Relaxed structures from a DFT study of the etch step (*O)2(*SiH)SiF + HF(g) → (*O)2SiF2 + *SiH2 (HF breaking the Si-Si dimer bond; O inserted in two of its back bonds) on Si(100)-(2×1), with one H on each dimer atom

They can include metastable forms and reference structures, such as a clean host or a free molecule. Learned potentials proposed many of the starting structures, and made any amorphous part.

A slab (FH23O2Si56), relaxed in r2SCAN+rVV10 with the first 32 atoms held:
82
Lattice="10.8715 0 0 0 10.8715 0 0 0 25" pbc="T T F"
H 0.806 0.806 6.005
H 6.239 0.804 6
H 1.912 1.912 6.005
H 7.35 1.914 6
H 3.524 3.524 6.005
H 8.957 3.522 6
H 4.63 4.63 6.005
H 10.068 4.632 6
H 0.804 6.239 6
H 6.242 6.242 6.005
H 7.348 7.348 6.005
H 1.914 7.35 6
H 3.522 8.957 6
H 8.959 8.959 6.005
H 4.632 10.068 6
H 10.066 10.066 6.005
Si 0 0 6.928
Si 5.436 0 6.928
Si 2.718 2.718 6.928
Si 8.154 2.718 6.928
Si 0 5.436 6.928
Si 5.436 5.436 6.928
Si 2.718 8.154 6.928
Si 8.154 8.154 6.928
Si 4.077 1.359 8.287
Si 9.513 1.359 8.287
Si 1.359 4.077 8.287
Si 6.795 4.077 8.287
Si 4.077 6.795 8.287
Si 9.513 6.795 8.287
Si 1.359 9.513 8.287
Si 6.795 9.513 8.287
Si 8.126 0.027 9.639
Si 5.446 2.708 9.642
Si 10.852 2.739 9.645
Si 8.166 5.417 9.647
Si 2.697 5.456 9.644
Si 0.044 8.11 9.635
Si 5.414 8.173 9.646
Si 2.737 10.858 9.647
Si 1.367 1.375 10.94
Si 4.069 4.085 10.936
Si 6.778 6.787 10.94
Si 9.527 9.498 10.87
Si 6.779 1.375 11.068
Si 9.507 4.075 11.073
Si 1.376 6.778 11.098
Si 4.078 9.517 11.074
Si 8.18 8.156 12.199
Si 10.87 10.845 12.199
Si 2.723 2.745 12.281
Si 5.408 5.43 12.282
Si 5.425 0.019 12.47
Si 8.135 2.729 12.47
Si 10.866 5.419 12.486
Si 2.735 8.158 12.488
Si 9.514 1.205 13.648
Si 6.95 9.513 13.648
Si 9.449 6.875 13.703
Si 1.279 9.577 13.703
Si 3.991 1.428 13.752
Si 1.244 3.84 13.756
Si 6.725 4.162 13.753
Si 4.315 6.91 13.759
Si 2.177 0.479 14.943
Si 0.359 2.044 14.905
Si 7.675 5.977 14.942
Si 6.111 7.797 14.905
Si 10.372 8.653 14.933
Si 8.675 10.352 14.928
Si 5.086 3.067 15.045
O 1.976 4.417 15.122
O 3.747 6.179 15.13
Si 3.466 4.688 15.674
H 2.541 0.093 16.337
H 5.669 2.483 16.289
H 10.858 2.507 16.273
H 8.061 5.614 16.337
H 5.649 8.168 16.273
H 10.753 8.272 16.324
H 8.266 10.761 16.303
F 3.398 4.748 17.255

A slab (F2H24O2Si56), relaxed in r2SCAN+rVV10 with the first 32 atoms held:
84
Lattice="10.8715 0 0 0 10.8715 0 0 0 25" pbc="T T F"
H 0.806 0.806 6.005
H 6.239 0.804 6
H 1.912 1.912 6.005
H 7.35 1.914 6
H 3.524 3.524 6.005
H 8.957 3.522 6
H 4.63 4.63 6.005
H 10.068 4.632 6
H 0.804 6.239 6
H 6.242 6.242 6.005
H 7.348 7.348 6.005
H 1.914 7.35 6
H 3.522 8.957 6
H 8.959 8.959 6.005
H 4.632 10.068 6
H 10.066 10.066 6.005
Si 0 0 6.928
Si 5.436 0 6.928
Si 2.718 2.718 6.928
Si 8.154 2.718 6.928
Si 0 5.436 6.928
Si 5.436 5.436 6.928
Si 2.718 8.154 6.928
Si 8.154 8.154 6.928
Si 4.077 1.359 8.287
Si 9.513 1.359 8.287
Si 1.359 4.077 8.287
Si 6.795 4.077 8.287
Si 4.077 6.795 8.287
Si 9.513 6.795 8.287
Si 1.359 9.513 8.287
Si 6.795 9.513 8.287
Si 8.126 0.027 9.639
Si 5.445 2.708 9.643
Si 10.852 2.739 9.646
Si 8.169 5.415 9.647
Si 2.697 5.456 9.644
Si 0.044 8.109 9.635
Si 5.415 8.173 9.645
Si 2.736 10.861 9.646
Si 1.366 1.375 10.942
Si 4.068 4.085 10.937
Si 6.782 6.787 10.937
Si 9.527 9.497 10.87
Si 6.778 1.375 11.068
Si 9.51 4.075 11.077
Si 1.375 6.777 11.099
Si 4.078 9.52 11.07
Si 8.18 8.155 12.2
Si 10.869 10.843 12.199
Si 2.722 2.746 12.286
Si 5.411 5.432 12.276
Si 5.426 0.017 12.47
Si 8.134 2.728 12.47
Si 10.868 5.42 12.495
Si 2.735 8.163 12.48
Si 9.506 1.196 13.646
Si 6.944 9.504 13.649
Si 4.317 6.917 13.743
Si 9.444 6.874 13.707
Si 1.277 9.574 13.703
Si 3.988 1.422 13.753
Si 1.235 3.829 13.765
Si 6.728 4.167 13.751
Si 2.174 0.473 14.946
Si 0.348 2.031 14.906
Si 7.67 5.98 14.949
Si 6.101 7.796 14.916
Si 10.371 8.652 14.935
Si 8.667 10.346 14.929
Si 5.094 3.06 15.039
O 3.708 6.167 15.088
O 1.965 4.374 15.154
Si 3.467 4.678 15.642
H 2.539 0.088 16.34
H 5.664 2.494 16.296
H 10.849 2.497 16.273
H 8.057 5.609 16.341
H 5.631 8.17 16.278
H 10.755 8.271 16.325
H 8.261 10.759 16.303
F 3.419 4.794 17.242
H 4.11 6.187 18.123
F 4.574 6.933 18.423

A slab (F2H24O2Si56), relaxed in r2SCAN+rVV10 with the first 32 atoms held:
84
Lattice="10.8715 0 0 0 10.8715 0 0 0 25" pbc="T T F"
H 0.806 0.806 6.005
H 6.239 0.804 6
H 1.912 1.912 6.005
H 7.35 1.914 6
H 3.524 3.524 6.005
H 8.957 3.522 6
H 4.63 4.63 6.005
H 10.068 4.632 6
H 0.804 6.239 6
H 6.242 6.242 6.005
H 7.348 7.348 6.005
H 1.914 7.35 6
H 3.522 8.957 6
H 8.959 8.959 6.005
H 4.632 10.068 6
H 10.066 10.066 6.005
Si 0 0 6.928
Si 5.436 0 6.928
Si 2.718 2.718 6.928
Si 8.154 2.718 6.928
Si 0 5.436 6.928
Si 5.436 5.436 6.928
Si 2.718 8.154 6.928
Si 8.154 8.154 6.928
Si 4.077 1.359 8.287
Si 9.513 1.359 8.287
Si 1.359 4.077 8.287
Si 6.795 4.077 8.287
Si 4.077 6.795 8.287
Si 9.513 6.795 8.287
Si 1.359 9.513 8.287
Si 6.795 9.513 8.287
Si 8.126 0.028 9.639
Si 5.446 2.708 9.644
Si 10.851 2.74 9.645
Si 8.166 5.417 9.646
Si 2.7 5.455 9.645
Si 0.045 8.109 9.635
Si 5.414 8.173 9.645
Si 2.736 10.86 9.646
Si 1.366 1.375 10.939
Si 4.071 4.086 10.941
Si 6.779 6.787 10.939
Si 9.526 9.498 10.868
Si 6.778 1.374 11.07
Si 9.506 4.074 11.073
Si 1.379 6.778 11.098
Si 4.079 9.52 11.071
Si 8.178 8.157 12.196
Si 10.869 10.843 12.198
Si 2.722 2.745 12.282
Si 5.414 5.43 12.288
Si 5.426 0.016 12.473
Si 8.132 2.728 12.473
Si 10.865 5.42 12.483
Si 2.74 8.161 12.485
Si 9.506 1.196 13.645
Si 9.444 6.873 13.694
Si 6.942 9.5 13.653
Si 1.279 9.574 13.701
Si 3.989 1.427 13.753
Si 1.229 3.83 13.751
Si 6.733 4.168 13.765
Si 4.321 6.916 13.758
Si 2.174 0.477 14.941
Si 0.348 2.034 14.902
Si 6.116 7.785 14.925
Si 10.372 8.647 14.927
Si 8.67 10.343 14.927
Si 5.087 3.067 15.045
Si 7.692 5.974 14.961
O 1.954 4.394 15.133
O 3.709 6.178 15.109
Si 3.451 4.682 15.638
H 2.536 0.093 16.337
H 5.64 2.496 16.308
H 10.851 2.504 16.268
H 8.132 5.612 16.334
H 5.646 8.173 16.285
H 10.753 8.264 16.318
H 8.268 10.755 16.302
F 3.376 4.771 17.243
F 5.872 5.432 17.719
H 4.968 5.252 17.858

A slab (F2H24O2Si56), relaxed in r2SCAN+rVV10 with the first 32 atoms held:
84
Lattice="10.8715 0 0 0 10.8715 0 0 0 25" pbc="T T F"
H 0.806 0.806 6.006
H 6.239 0.804 6
H 1.912 1.912 6.006
H 7.35 1.914 6
H 3.524 3.524 6.006
H 8.957 3.522 6
H 4.63 4.63 6.006
H 10.068 4.632 6
H 0.804 6.239 6
H 6.242 6.242 6.006
H 7.348 7.348 6.006
H 1.914 7.35 6
H 3.522 8.957 6
H 8.959 8.959 6.006
H 4.632 10.068 6
H 10.066 10.066 6.006
Si 0 0 6.928
Si 5.436 0 6.928
Si 2.718 2.718 6.928
Si 8.154 2.718 6.928
Si 0 5.436 6.928
Si 5.436 5.436 6.928
Si 2.718 8.154 6.928
Si 8.154 8.154 6.928
Si 4.077 1.359 8.287
Si 9.513 1.359 8.287
Si 1.359 4.077 8.287
Si 6.795 4.077 8.287
Si 4.077 6.795 8.287
Si 9.513 6.795 8.287
Si 1.359 9.513 8.287
Si 6.795 9.513 8.287
Si 8.13 0.026 9.639
Si 0.001 2.727 9.646
Si 5.447 2.698 9.648
Si 8.16 5.421 9.616
Si 2.699 5.455 9.644
Si 0.038 8.117 9.638
Si 5.411 8.169 9.642
Si 2.73 0.006 9.675
Si 4.07 4.083 10.939
Si 6.804 6.795 10.919
Si 9.536 9.516 10.887
Si 1.4 1.432 11.015
Si 9.477 4.055 11.004
Si 6.78 1.357 11.075
Si 1.363 6.769 11.09
Si 4.063 9.488 11.075
Si 5.472 5.397 12.236
Si 8.164 8.178 12.204
Si 0.029 10.852 12.219
Si 8.168 2.716 12.447
Si 2.739 2.858 12.41
Si 10.778 5.416 12.398
Si 2.731 8.114 12.508
Si 5.401 10.868 12.453
Si 9.555 1.222 13.667
Si 6.769 4.131 13.737
Si 4.332 6.789 13.708
Si 9.429 6.878 13.681
Si 6.901 9.493 13.671
Si 1.29 9.56 13.727
Si 4.018 1.42 13.763
Si 1.123 3.979 13.808
Si 0.419 2.068 14.943
O 3.796 5.756 14.904
Si 7.683 5.956 14.938
Si 6.067 7.737 14.919
Si 10.351 8.65 14.926
Si 8.661 10.354 14.916
Si 2.21 0.465 14.956
Si 5.497 2.68 15.083
O 1.37 4.985 15.12
H 6.456 1.732 15.725
Si 2.564 5.678 15.913
H 4.782 3.399 16.168
H 0.019 2.464 16.325
H 8.091 5.597 16.327
H 5.589 8.085 16.29
H 10.671 8.275 16.33
H 8.281 10.742 16.304
H 2.563 0.088 16.355
F 2.141 7.117 16.398
F 2.946 4.871 17.203
